Relaxed point defects in Sc4ZnSnS12In2 (P21)

Each is one defect in a periodic cell, named by the atoms that it adds and removes. Nearby atoms may have rearranged, and its site needn't be the most stable one. Unless it was free, the lattice is the bulk crystal's, which may come from another functional.

S in place of one Zn atom (In8S49Sc16Sn4Zn3, charge +2), loosely relaxed in r2SCAN:
80
Lattice="-7.6511 0 10.3548 7.6653 0 10.3519 -7.6582 12.5898 0.0014" pbc="T T T"
S -0.979 1.399 0.188
Sc -4.845 7.691 1.488
S -6.658 7.48 3.331
S -2.842 7.536 3.305
S 0.983 2.219 3.402
S -2.862 2.251 3.4
Sc -2.803 4.859 3.575
In -0.94 2.419 4.915
In -4.766 2.481 4.958
S -6.683 11.21 5.143
S -4.758 4.961 5.192
S -0.93 4.898 5.26
In -6.716 8.722 5.434
In -2.875 8.688 5.473
Sc -8.717 11.151 6.623
Sc -4.75 11.142 6.761
S -8.677 8.562 6.909
S -4.793 1.212 7.041
S -0.958 1.166 7.021
S -4.811 8.517 6.977
S -0.971 8.496 6.999
S 2.833 1.137 7.095
S -10.585 11.423 8.506
S -6.779 4.022 8.694
S 0.872 4.042 8.705
S -2.818 4.08 8.714
S -6.923 11.283 8.661
S -2.908 11.379 8.688
Sc -6.771 1.343 8.883
Sc 4.841 1.441 8.893
Sc -2.83 1.498 8.853
Sc 0.865 1.467 8.895
Sn -4.812 3.845 10.047
Sn 2.859 3.848 10.043
S 1.036 7.637 10.149
S -10.463 7.654 10.14
Zn -8.613 3.696 10.164
Zn -0.97 3.72 10.193
S -2.851 7.804 10.198
S -6.696 8.279 10.159
Sn -10.624 10.021 10.409
S -0.991 1.399 10.519
S -4.778 1.477 10.547
Zn 1.005 9.953 10.458
S -6.849 10.299 10.522
S 2.841 1.473 10.552
Sn -2.725 10.17 10.778
Sc -0.823 7.59 11.81
S -8.592 10.452 11.797
Sc -8.611 7.565 11.949
S -12.424 10.323 11.921
S -8.57 5.076 12.025
Sc -4.642 7.865 12.008
S -0.706 10.258 12.031
S -0.942 5.014 12.076
S 2.902 5.08 12.104
S -4.794 5.177 12.052
S -4.491 10.318 12.361
S -2.769 7.416 13.688
S -6.675 7.504 13.667
S -2.882 2.181 13.785
S 0.99 2.221 13.772
Sc -6.7 4.832 13.928
Sc -2.808 4.804 13.923
Sc 0.912 4.836 13.934
In -4.782 2.411 15.343
In -0.94 2.389 15.279
S -6.794 11.176 15.396
S -2.94 11.225 15.383
S -10.522 11.171 15.509
S -4.767 4.896 15.563
S -0.947 4.863 15.633
In -2.925 8.747 15.709
In -6.738 8.706 15.803
Sc -4.905 11.212 17.052
Sc -8.569 11.146 17.196
S -4.793 8.567 17.285
S -0.974 1.173 17.398
S -6.68 11.329 18.977
S -2.812 4.05 19.059

S in place of one Zn atom (In8S49Sc16Sn4Zn3, charge +1, atomic moments summing to 0.7 μB), loosely relaxed in r2SCAN:
80
Lattice="-7.6511 0 10.3548 7.6653 0 10.3519 -7.6582 12.5898 0.0014" pbc="T T T"
S -0.973 1.389 0.175
Sc -4.892 7.692 1.468
S -6.71 7.455 3.308
S -2.932 7.46 3.331
S -2.884 2.222 3.398
S 0.978 2.235 3.38
Sc -2.824 4.836 3.566
In -0.949 2.414 4.89
In -4.781 2.442 4.967
S -6.664 11.204 5.026
S -10.532 11.253 5.132
S -4.785 4.918 5.191
S -0.947 4.888 5.25
In -6.677 8.727 5.39
In -2.842 8.715 5.431
Sc -8.556 11.173 6.695
Sc -4.761 11.173 6.696
S -4.778 8.545 6.933
S -8.599 8.562 6.91
S -0.959 1.195 7.006
S 2.892 1.178 7.029
S -0.944 8.508 6.971
S -4.772 1.196 7.068
S -6.664 11.339 8.513
S -10.488 11.377 8.623
S -2.869 11.388 8.625
S -6.762 4.004 8.711
S -2.796 4.04 8.726
S 0.884 4.004 8.686
Sc 0.908 1.376 8.837
Sc -6.751 1.331 8.889
Sc -2.801 1.443 8.872
Sc 4.864 1.439 8.859
Sn 2.86 3.822 10.026
Sn -4.789 3.835 10.059
S 0.976 7.634 10.136
Zn -8.61 3.694 10.175
Zn -0.935 3.672 10.19
S -10.517 7.739 10.175
S -2.921 7.814 10.188
S -6.79 8.3 10.208
S -0.934 1.348 10.505
S 2.878 1.451 10.52
Zn 0.952 9.945 10.469
S -7.105 10.299 10.538
S -4.764 1.466 10.563
Sn -10.608 10.107 10.651
Sn -2.788 10.192 10.722
Sc -0.883 7.596 11.794
S -8.595 5.068 12.034
S -4.807 5.207 12.038
Sc -8.678 7.61 11.973
Sc -4.724 7.931 11.99
S -12.56 10.313 11.993
S -0.785 10.256 12.011
S -0.954 5.009 12.055
S 2.886 5.069 12.081
S -8.763 10.257 12.242
S -4.57 10.405 12.276
S -2.878 2.222 13.739
S -6.695 7.502 13.683
S -2.82 7.468 13.675
S 0.98 2.205 13.766
Sc 0.907 4.824 13.913
Sc -6.726 4.851 13.905
Sc -2.817 4.85 13.897
In -4.773 2.448 15.297
In -0.956 2.402 15.261
S -6.687 11.181 15.435
S -4.778 4.922 15.534
S -10.454 11.189 15.467
S -0.956 4.874 15.611
In -2.855 8.781 15.732
In -6.673 8.711 15.814
Sc -4.823 11.187 17.138
Sc -8.528 11.149 17.164
S -4.735 8.541 17.299
S -0.936 1.183 17.378
S -6.664 11.324 18.994
S -2.799 4.051 19.058

S in place of one Sc atom (In8S49Sc15Sn4Zn4, charge +1), loosely relaxed in r2SCAN:
80
Lattice="-7.6511 0 10.3548 7.6653 0 10.3519 -7.6582 12.5898 0.0014" pbc="T T T"
Sc -4.847 7.737 1.457
S -6.702 7.493 3.305
S -2.873 7.495 3.271
S -2.862 2.24 3.434
S 0.983 2.264 3.46
Sc -2.819 4.886 3.589
In -4.786 2.442 4.956
In -0.951 2.461 4.957
S -6.804 11.248 5.078
S -4.792 4.91 5.229
S -0.953 4.935 5.295
In -2.88 8.818 5.314
In -6.714 8.763 5.384
Sc -4.846 11.231 6.714
S -8.65 8.563 6.9
S -4.776 8.603 6.875
S -0.974 8.577 6.886
Sc -8.545 11.184 6.913
S -4.803 1.059 7.011
S -0.971 1.202 7.055
S 2.865 1.225 7.08
S -6.67 11.323 8.631
S -10.53 11.38 8.63
S -2.917 11.396 8.603
S -6.778 3.94 8.707
S -2.832 3.999 8.724
S 0.864 3.987 8.727
Sc -6.79 1.279 8.936
Sc 0.893 1.338 8.915
Sc -2.802 1.392 8.922
Sc 4.836 1.456 8.903
Sn -4.816 3.8 10.066
Sn 2.84 3.829 10.068
S -6.687 7.66 10.137
S -2.864 7.745 10.115
S 0.983 7.673 10.146
S -10.528 7.764 10.132
Zn -8.609 3.676 10.214
Zn -0.97 3.673 10.215
Zn -6.704 9.964 10.494
Zn 0.961 9.982 10.503
S -4.787 1.433 10.574
S -0.968 1.362 10.568
S 6.664 1.365 10.567
S 2.87 1.459 10.582
Sn -2.837 10.109 10.64
Sn -10.488 10.131 10.672
Sc -8.556 7.594 11.79
Sc -0.876 7.6 11.789
Sc -4.843 7.727 11.778
S -4.839 10.335 11.95
S -12.495 10.34 11.982
S -8.506 10.264 12.011
S -0.878 10.275 11.996
S -8.608 5.019 12.082
S -0.961 5.024 12.076
S -4.776 5.098 12.095
S 2.882 5.098 12.106
S -6.685 7.519 13.649
S -2.873 7.525 13.617
S 0.951 2.231 13.786
S -2.894 2.28 13.809
Sc -6.746 4.877 13.933
Sc -2.808 4.907 13.934
Sc 0.913 4.861 13.932
In -0.964 2.467 15.308
In -4.776 2.54 15.379
S -10.452 11.297 15.493
S -6.44 11.267 15.537
S -0.944 4.94 15.645
S -4.782 5.021 15.574
S -3.122 11.288 15.577
In -2.875 8.736 15.709
In -6.701 8.692 15.763
S -4.826 11.22 16.969
S -4.778 8.717 17.287
Sc -8.58 11.198 17.254
S -0.957 1.214 17.409
S -6.734 11.319 19
S -2.812 4.054 19.103

S in place of one Sc atom (In8S49Sc15Sn4Zn4, charge -1), loosely relaxed in r2SCAN:
80
Lattice="-7.6511 0 10.3548 7.6653 0 10.3519 -7.6582 12.5898 0.0014" pbc="T T T"
S -1.16 1.643 0.221
Sc -4.848 7.737 1.492
S -6.719 7.484 3.309
S -2.874 7.522 3.293
S 0.95 2.251 3.425
S -2.886 2.268 3.454
Sc -2.828 4.924 3.561
In -4.78 2.491 5.01
In -0.961 2.452 4.953
S -6.746 11.179 5.055
S -4.784 4.966 5.22
S -10.523 11.255 5.173
S -0.962 4.924 5.289
In -6.73 8.712 5.41
In -2.871 8.777 5.389
Sc -8.553 11.153 6.802
Sc -4.828 11.188 6.75
S -8.637 8.532 6.949
S -4.808 8.497 6.877
S -0.928 8.487 6.871
S 2.807 1.163 7.038
S -4.77 1.221 7.098
S -0.976 1.207 7.06
S -2.862 10.959 8.384
S -6.672 11.337 8.639
S -10.531 11.401 8.645
S -6.759 4.028 8.68
S 0.901 4.003 8.715
Sc 0.956 1.347 8.791
Sc -6.832 1.352 8.793
S -2.795 4.021 8.776
Sc -2.791 1.431 8.945
S 4.811 1.33 9.387
Sn 3.001 4.052 9.902
Zn -8.72 3.96 10.048
Sn -4.822 3.821 10.06
Zn -0.9 3.676 10.225
S -2.874 7.569 10.17
S -6.695 7.655 10.165
S 0.992 7.653 10.163
S -10.527 7.803 10.167
S -0.88 1.365 10.528
S -4.857 1.452 10.548
Zn -6.7 9.966 10.485
Sn -2.842 9.978 10.508
Zn 0.953 9.964 10.482
S 3.14 1.658 10.59
Sn -10.502 10.152 10.707
Sc -8.546 7.629 11.837
Sc -0.887 7.572 11.811
Sc -4.842 7.696 11.818
S -0.918 10.235 11.915
S -4.792 10.299 11.891
S -8.502 10.303 12.011
S -12.527 10.359 11.988
S -0.951 4.995 12.098
S -8.599 5.067 12.096
S -4.777 5.062 12.117
S 2.869 5.122 12.097
S -6.665 7.488 13.661
S -2.865 7.492 13.655
S 0.998 2.245 13.788
S -2.874 2.254 13.806
Sc -6.755 4.873 13.933
Sc 0.929 4.865 13.925
Sc -2.805 4.878 13.965
In -0.936 2.411 15.321
In -4.791 2.458 15.359
S -10.518 11.237 15.437
S -6.646 11.188 15.406
S -4.793 4.945 15.57
S -0.925 4.9 15.645
In -2.863 8.776 15.734
In -6.655 8.722 15.76
Sc -8.561 11.163 17.103
Sc -4.837 11.194 17.152
S -4.752 8.553 17.298
S -0.933 1.151 17.376
S -2.765 4.714 19.049
S -6.711 11.35 19

S in place of one Sc atom (In8S49Sc15Sn4Zn4, charge -3), loosely relaxed in r2SCAN:
80
Lattice="-7.6511 0 10.3548 7.6653 0 10.3519 -7.6582 12.5898 0.0014" pbc="T T T"
S -0.998 1.368 0.253
Sc -4.845 7.793 1.456
S -6.726 7.544 3.321
S -2.895 7.575 3.303
S 0.92 2.269 3.475
S -2.909 2.399 3.476
Sc -2.822 5.003 3.641
In -0.994 2.502 5.003
In -4.772 2.561 5.105
S -6.692 11.326 5.073
S -0.948 4.98 5.343
S -4.806 5.065 5.255
In -6.775 8.865 5.4
In -2.864 8.871 5.387
S -10.975 12.072 5.627
Sc -8.806 11.285 6.621
Sc -4.895 11.217 6.809
S -8.647 8.599 6.946
S -4.821 8.585 6.884
S -0.967 8.578 6.902
S 2.868 1.238 7.132
S -0.902 1.309 7.122
S -4.818 1.463 7.229
S -10.664 11.334 8.519
S -6.788 11.315 8.614
S -2.912 11.394 8.621
S -6.829 3.979 8.808
S -2.804 4.02 8.835
S 0.867 3.96 8.807
Sc -6.757 1.187 8.91
Sc -2.859 1.323 8.879
Sc 4.855 1.417 8.945
Sc 0.888 1.262 8.966
Sn -4.834 3.733 10.076
Sn 2.836 3.815 10.138
S -2.905 7.698 10.134
S 0.981 7.625 10.162
S -6.701 7.656 10.181
S -10.512 7.754 10.182
Zn -0.973 3.602 10.276
Zn -8.618 3.671 10.307
Zn 0.956 9.971 10.399
Zn -6.731 9.979 10.483
S -0.995 1.303 10.59
S -4.796 1.384 10.638
S 2.884 1.446 10.642
Sn -2.865 10.072 10.613
Sn -10.465 10.178 10.582
Sc -0.902 7.561 11.794
Sc -8.541 7.659 11.863
Sc -4.877 7.69 11.86
S -0.868 10.199 11.919
S -12.505 10.342 11.919
S -4.853 10.303 11.95
S -8.525 10.277 12.016
S -4.803 5.041 12.109
S -0.927 4.976 12.113
S -8.629 5.055 12.144
S 2.878 5.131 12.15
S -2.869 7.387 13.598
S -6.689 7.52 13.714
S -2.875 2.202 13.814
S 1.009 2.309 13.863
Sc -2.832 4.857 13.919
Sc -6.747 4.932 13.97
Sc 0.91 4.928 13.984
S -2.397 10.716 14.709
S -6.922 11.25 15.22
In -0.952 2.441 15.327
In -4.796 2.434 15.353
S -10.607 11.324 15.527
S -4.77 4.899 15.586
S -0.982 4.922 15.666
In -2.968 8.557 15.817
In -6.563 8.96 15.837
Sc -8.491 11.193 17.065
S -4.813 8.099 17.23
S -0.981 1.233 17.434
S -6.769 11.318 18.957
S -2.819 4.043 19.18

S in place of one Sc atom (In8S49Sc15Sn4Zn4, charge -5), loosely relaxed in r2SCAN:
80
Lattice="-7.6511 0 10.3548 7.6653 0 10.3519 -7.6582 12.5898 0.0014" pbc="T T T"
S -1.016 1.43 0.238
Sc -4.838 7.685 1.606
S -6.778 7.564 3.393
S -2.84 7.598 3.377
S 0.874 2.245 3.499
S -2.911 2.384 3.559
Sc -2.925 5.002 3.64
In -1.006 2.554 5.104
S -6.723 11.268 5.118
In -4.768 2.545 5.185
S -0.944 5.026 5.305
S -4.802 5.04 5.396
In -6.796 8.827 5.487
In -2.872 8.839 5.475
S -11.048 11.951 5.666
Sc -8.854 11.231 6.657
Sc -4.927 11.212 6.873
S -8.678 8.542 7.017
S -0.969 8.524 6.981
S -4.835 8.559 6.961
S -0.935 1.184 7.104
S 2.876 1.203 7.056
S -4.8 1.361 7.263
S 0.604 3.885 8.387
S -10.669 11.311 8.609
S -6.799 11.363 8.641
S -2.927 11.436 8.647
S -6.776 3.965 8.755
S -2.823 4.001 8.79
Sc -6.781 1.182 8.941
Sc -2.818 1.313 8.925
Sc 0.948 1.475 8.933
Sc 4.815 1.608 8.899
Sn 2.847 4.537 9.554
Sn -4.821 3.717 10.051
Zn -0.905 3.663 10.144
S -2.896 7.697 10.14
Zn -8.652 3.725 10.164
S 1.006 7.615 10.233
S -6.703 7.664 10.191
S -10.529 7.735 10.252
S 2.886 2.028 10.432
Zn -6.735 10.004 10.476
Zn 0.978 9.953 10.464
S -0.951 1.374 10.592
Sn -2.86 10.083 10.602
S -4.791 1.382 10.663
Sn -10.485 10.148 10.661
Sc -0.901 7.539 11.818
Sc -8.535 7.626 11.886
Sc -4.869 7.677 11.855
S -0.885 10.188 11.942
S -12.507 10.311 12.002
S -8.514 10.261 12.045
S -4.846 10.287 11.951
S -8.665 5.043 12.093
S -4.802 5.024 12.079
S -0.882 4.967 12.062
S 2.881 5.165 12.325
S -2.878 7.35 13.595
S -6.672 7.486 13.715
S -2.824 2.172 13.82
S 1.031 2.301 13.926
Sc -2.788 4.813 13.863
Sc -6.789 4.887 13.92
Sc 1.019 4.933 13.981
S -2.43 10.61 14.75
In -4.789 2.416 15.301
S -6.932 11.142 15.257
In -0.93 2.483 15.395
S -4.766 4.876 15.509
S -0.981 4.957 15.617
S -10.613 11.274 15.579
In -2.973 8.451 15.852
In -6.586 8.861 15.884
Sc -8.494 11.154 17.117
S -4.823 7.999 17.269
S -0.932 1.142 17.411
S -2.501 3.976 18.736
S -6.781 11.294 19.018

S in place of one Sc atom (In8S49Sc15Sn4Zn4, charge -2, atomic moments summing to 0.6 μB), loosely relaxed in r2SCAN:
80
Lattice="-7.6511 0 10.3548 7.6653 0 10.3519 -7.6582 12.5898 0.0014" pbc="T T T"
S -1.005 1.381 0.25
Sc -4.843 7.777 1.458
S -6.724 7.542 3.316
S -2.894 7.57 3.296
S 0.928 2.289 3.473
S -2.916 2.378 3.529
Sc -2.825 4.994 3.637
In -0.97 2.545 5.013
In -4.796 2.612 5.144
S -6.738 11.288 5.067
S -0.948 5.011 5.341
S -4.812 5.099 5.253
In -6.741 8.828 5.404
In -2.852 8.872 5.377
S -11.01 12.062 5.524
Sc -8.809 11.224 6.647
Sc -4.891 11.224 6.787
S -4.797 8.595 6.89
S -0.954 8.584 6.897
S -8.613 8.562 6.975
S 2.86 1.234 7.116
S -0.942 1.256 7.082
S -4.808 1.362 7.191
S -10.661 11.348 8.536
S -6.804 11.306 8.585
S -2.915 11.394 8.607
S -6.815 3.973 8.785
S -2.815 4.017 8.813
S 0.861 3.957 8.777
Sc -6.761 1.206 8.92
Sc 0.877 1.266 8.94
Sc -2.86 1.351 8.9
Sc 4.851 1.423 8.939
Sn -4.835 3.759 10.084
Sn 2.827 3.809 10.12
S 0.975 7.641 10.167
S -10.514 7.733 10.167
S -6.697 7.661 10.182
S -2.902 7.713 10.153
Zn -0.97 3.621 10.259
Zn -8.617 3.681 10.283
Zn 0.959 9.976 10.425
Zn -6.737 9.986 10.47
S -0.991 1.319 10.579
S -4.797 1.409 10.64
S 2.865 1.439 10.62
Sn -10.475 10.142 10.568
Sn -2.862 10.092 10.614
Sc -0.898 7.579 11.8
Sc -8.543 7.647 11.859
Sc -4.883 7.719 11.857
S -0.877 10.226 11.949
S -12.488 10.34 11.917
S -4.862 10.328 11.934
S -8.54 10.285 11.989
S -0.937 4.994 12.101
S -8.627 5.051 12.137
S -4.799 5.072 12.111
S 2.876 5.12 12.14
S -2.865 7.42 13.628
S -6.691 7.54 13.711
S -2.874 2.216 13.81
S 1.009 2.316 13.876
Sc -2.829 4.853 13.913
Sc -6.744 4.943 13.967
Sc 0.907 4.925 13.971
S -2.455 10.651 14.735
In -0.957 2.448 15.331
S -6.805 11.267 15.297
In -4.792 2.454 15.353
S -10.579 11.326 15.518
S -4.765 4.922 15.581
S -0.984 4.936 15.657
In -6.556 8.935 15.837
In -2.935 8.353 15.915
Sc -8.478 11.198 17.096
S -4.826 8.114 17.298
S -0.977 1.237 17.436
S -6.789 11.331 18.993
S -2.827 4.044 19.164

S in place of one Sn atom (In8S49Sc16Sn3Zn4, charge +2), loosely relaxed in r2SCAN:
80
Lattice="-7.6511 0 10.3548 7.6653 0 10.3519 -7.6582 12.5898 0.0014" pbc="T T T"
Sc -4.842 7.736 1.514
S -6.705 7.495 3.323
S -2.886 2.284 3.405
S 0.941 2.251 3.375
S -2.869 7.585 3.367
Sc -2.82 4.909 3.584
In -0.967 2.45 4.916
In -4.77 2.491 4.977
S -6.826 11.151 5.005
S -10.525 11.203 5.092
S -4.792 4.972 5.21
S -0.943 4.93 5.276
In -6.767 8.663 5.451
In -2.869 8.643 5.58
S -2.862 11.353 5.732
Sc -8.666 11.161 6.773
Sc -5.203 11.241 6.829
S -0.982 1.201 7.017
S 2.754 1.243 7.016
S -8.663 8.528 6.986
S -0.866 8.545 6.982
S -4.869 8.573 6.982
S -4.77 1.207 7.055
S -2.864 11.296 7.896
S -10.531 11.429 8.643
Sc 4.845 1.456 8.696
S -6.799 4.029 8.728
S 0.885 4.048 8.729
S -2.818 4.12 8.715
S -6.81 11.376 8.698
Sc -6.739 1.404 8.897
Sc 0.852 1.425 8.89
Sc -2.814 1.507 8.865
Sn 2.884 3.819 10.034
Sn -4.81 3.867 10.039
Zn -8.65 3.665 10.193
Zn -0.962 3.723 10.183
S -6.651 7.686 10.207
S 0.957 7.686 10.208
S -10.531 7.775 10.189
S -2.85 8.016 10.159
S 6.619 1.327 10.432
S -0.994 1.424 10.539
S 2.916 1.429 10.462
Zn -6.784 9.947 10.462
Zn 0.97 9.959 10.502
S -4.77 1.507 10.561
S -2.809 10.015 10.746
Sn -10.511 10.142 10.681
Sc -0.874 7.544 11.881
Sc -8.559 7.606 11.858
Sc -4.838 7.704 11.885
S -4.496 10.302 11.918
S -1.146 10.223 11.961
S -8.52 10.302 12.023
S -12.521 10.363 12.009
S -8.633 5.039 12.058
S -0.967 5.023 12.072
S -4.752 5.114 12.09
S 2.905 5.104 12.081
S -2.862 7.469 13.649
S 1.016 2.246 13.735
S -6.677 7.508 13.667
S -2.88 2.22 13.775
Sc 0.935 4.844 13.917
Sc -6.756 4.854 13.907
Sc -2.809 4.855 13.951
In -0.916 2.435 15.228
In -4.812 2.488 15.282
S -6.572 11.145 15.364
S -4.796 4.956 15.543
S -0.928 4.901 15.624
In -2.86 8.716 15.742
In -6.614 8.654 15.804
Sc -4.724 11.189 17.124
Sc -8.182 11.189 17.2
S -0.832 1.223 17.336
S -4.719 8.538 17.336
S -2.799 4.054 19.024
S -6.566 11.365 19.062

S in place of one Sn atom (In8S49Sc16Sn3Zn4, charge +1, atomic moments summing to 0.7 μB), relaxed in r2SCAN:
80
Lattice="-7.6511 0 10.3548 7.6653 0 10.3519 -7.6582 12.5898 0.0014" pbc="T T T"
Sc -4.838 7.742 1.513
S -6.699 7.522 3.347
S -2.874 7.52 3.304
S 0.956 2.236 3.392
S -2.889 2.258 3.399
Sc -2.824 4.89 3.565
In -0.967 2.426 4.91
In -4.783 2.48 4.958
S -10.515 11.226 5.14
S -6.726 11.181 5.066
S -4.795 4.959 5.194
S -0.959 4.903 5.271
In -2.875 8.765 5.411
In -6.694 8.717 5.485
Sc -8.568 11.171 6.789
Sc -4.853 11.215 6.792
S -0.96 1.205 7.024
S 2.836 1.227 7.041
S -8.625 8.536 6.981
S -4.767 8.547 6.966
S -0.969 8.542 6.951
S -4.774 1.224 7.05
S -2.865 11.403 8.445
S -6.689 11.346 8.645
S -10.531 11.42 8.62
S -6.784 4.025 8.7
S 0.884 4.017 8.713
S -2.81 4.103 8.726
Sc 4.851 1.389 8.817
Sc -6.761 1.375 8.875
Sc 0.893 1.361 8.884
Sc -2.802 1.482 8.864
Sn -4.813 3.846 10.03
Sn 2.878 3.826 10.026
Zn -8.63 3.694 10.177
Zn -0.944 3.712 10.189
S -6.64 7.666 10.209
S 0.927 7.7 10.225
S -10.533 7.777 10.168
S -2.884 8.018 10.215
Zn -6.706 9.955 10.442
Zn 1.145 9.953 10.352
S -0.977 1.408 10.529
S 6.683 1.379 10.501
S -4.775 1.485 10.542
S 2.889 1.456 10.529
Sn -10.469 10.149 10.658
S -2.868 9.995 10.844
Sc -8.559 7.601 11.84
Sc -0.888 7.586 11.93
Sc -4.882 7.68 11.932
S -1.23 10.249 12.007
S -8.481 10.285 11.996
S -4.61 10.289 11.97
S -12.495 10.371 11.968
S -8.617 5.032 12.062
S -4.761 5.094 12.093
S -0.975 5.052 12.064
S 2.885 5.11 12.074
S 0.989 2.252 13.737
S -6.711 7.499 13.704
S -2.88 7.478 13.688
S -2.884 2.243 13.755
Sc -6.759 4.845 13.922
Sc 0.925 4.859 13.913
Sc -2.815 4.866 13.955
In -0.943 2.422 15.239
In -4.791 2.464 15.301
S -6.669 11.187 15.401
S -10.519 11.254 15.505
S -4.797 4.939 15.552
S -0.933 4.896 15.623
In -6.684 8.725 15.824
In -2.859 8.756 15.782
Sc -8.541 11.186 17.133
Sc -4.815 11.213 17.113
S -4.761 8.562 17.328
S -0.911 1.22 17.354
S -2.796 4.053 19.049
S -6.685 11.366 18.975

S in place of one In atom (In7S49Sc16Sn4Zn4, charge +1), relaxed in r2SCAN:
80
Lattice="-7.6511 0 10.3548 7.6653 0 10.3519 -7.6582 12.5898 0.0014" pbc="T T T"
S -0.971 1.381 0.344
Sc -4.822 7.758 1.455
S -6.718 7.536 3.297
S -2.881 7.492 3.301
S -2.982 2.244 3.472
S 1.08 2.23 3.477
Sc -2.806 4.904 3.581
In -0.955 2.378 4.901
In -4.836 2.522 5.087
S -6.703 11.22 5.069
S -10.518 11.269 5.149
S -4.872 4.98 5.172
S -0.948 4.858 5.285
In -6.676 8.76 5.425
In -2.85 8.811 5.371
Sc -8.556 11.154 6.787
Sc -4.824 11.181 6.771
S -8.622 8.496 6.895
S -4.761 8.541 6.917
S -0.972 8.557 6.931
S -0.952 1.187 7.033
S -4.825 1.203 7.107
S 2.927 1.199 7.104
S -6.694 11.315 8.632
S -10.524 11.384 8.611
S -2.904 11.358 8.635
S -6.805 3.957 8.727
S -2.813 4.046 8.696
S 0.893 3.984 8.67
Sc 0.906 1.3 8.896
Sc -2.801 1.427 8.888
Sc 4.937 1.381 8.948
Sc -6.833 1.252 8.965
Sn -4.81 3.795 10.007
Sn 2.864 3.795 10.005
Zn -0.94 3.7 10.139
S -2.893 7.742 10.139
S 1.007 7.659 10.149
S -10.514 7.751 10.146
Zn -8.601 3.662 10.246
S -6.697 7.67 10.167
S -0.962 1.403 10.544
Zn -6.708 9.986 10.506
Zn 0.975 9.967 10.506
S -4.73 1.46 10.605
S 2.846 1.459 10.603
Sn -10.49 10.125 10.656
Sn -2.862 10.11 10.665
Sc -0.88 7.658 11.745
Sc -8.548 7.618 11.835
Sc -4.872 7.755 11.812
S -0.949 5.056 12.017
S -12.486 10.341 11.985
S -8.526 10.279 12.011
S -4.854 10.34 11.993
S -0.869 10.276 11.982
S -8.607 5.014 12.108
S -4.804 5.09 12.059
S 2.92 5.093 12.056
S -2.84 7.551 13.62
S -6.684 7.483 13.689
S 0.707 2.342 13.767
S -2.6 2.354 13.768
Sc -2.877 5.043 13.757
Sc 0.989 5.004 13.753
Sc -6.749 4.872 13.931
S -0.95 2.67 15.008
In -4.712 2.526 15.444
S -6.693 11.233 15.429
S -0.941 4.683 15.53
S -4.691 4.982 15.526
S -10.516 11.277 15.505
In -2.876 8.809 15.728
In -6.711 8.767 15.781
Sc -4.839 11.183 17.128
Sc -8.55 11.256 17.186
S -4.765 8.541 17.266
S -0.945 1.162 17.561
S -6.646 11.282 19.007
S -2.769 4.022 19.103

Zn in place of one S atom (In8S47Sc16Sn4Zn5, charge +2), relaxed in r2SCAN:
80
Lattice="-7.6511 0 10.3548 7.6653 0 10.3519 -7.6582 12.5898 0.0014" pbc="T T T"
Sc -4.742 7.731 1.563
S 0.993 2.227 3.336
S -6.687 7.487 3.305
S -2.82 7.497 3.301
S -2.852 2.238 3.365
Sc -2.78 4.879 3.578
In -4.728 2.425 4.933
In -0.923 2.389 4.862
S -6.71 11.177 5.014
S -10.543 11.231 5.091
S -4.719 4.908 5.258
S -0.908 4.862 5.282
In -6.7 8.707 5.427
In -2.861 8.776 5.375
Sc -8.594 11.133 6.694
Sc -4.819 11.162 6.692
S -8.638 8.525 6.916
S -4.764 8.544 6.916
S -0.96 8.55 6.918
S -4.793 1.191 7.031
S -0.923 1.203 7.011
S 2.822 1.222 7.02
S -6.701 11.175 8.574
S -10.535 11.366 8.566
S -2.889 11.417 8.558
S -6.822 3.99 8.697
Sc 0.928 1.005 8.819
Sc -6.803 1.325 8.849
Sc -2.849 1.395 8.792
Sc 4.833 1.487 8.842
S -2.864 4.032 8.779
Sn 2.731 3.92 9.767
Sn -4.898 3.796 10.07
S -6.652 7.626 10.144
S -10.528 7.733 10.146
S -2.818 7.778 10.146
Zn -8.653 3.681 10.194
S 1.001 7.787 10.151
S 2.805 1.564 10.441
Zn 0.892 5.584 10.429
S -0.936 1.326 10.468
S -4.796 1.423 10.52
S 6.655 1.369 10.505
Zn -1.452 3.484 10.511
Zn -6.69 9.92 10.509
Sn -10.473 10.108 10.613
Sn -2.861 10.163 10.593
Zn 0.991 10.295 10.615
Sc -8.516 7.593 11.796
Sc -4.831 7.733 11.802
S -0.8 5.073 11.947
Sc -0.926 7.78 11.875
S -4.834 10.347 11.946
S -8.513 10.27 11.966
S -12.445 10.352 11.997
S -0.895 10.36 11.996
S -8.593 5.015 12.066
S -4.726 5.089 12.097
S 2.951 5.096 12.067
S -6.665 7.483 13.65
S -2.852 7.486 13.63
S -2.824 2.304 13.714
S 1.017 2.262 13.743
Sc -6.738 4.86 13.899
Sc -2.858 4.907 14.033
Sc 1.061 4.859 13.98
In -4.764 2.414 15.236
In -0.906 2.455 15.257
S -6.701 11.213 15.39
S -10.515 11.252 15.448
S -4.778 4.897 15.597
S -0.894 4.932 15.596
In -6.7 8.739 15.742
In -2.877 8.756 15.725
Sc -8.56 11.171 17.096
Sc -4.841 11.173 17.089
S -0.971 1.203 17.345
S -4.78 8.537 17.259
S -2.783 4.053 19.008
S -6.693 11.329 18.957
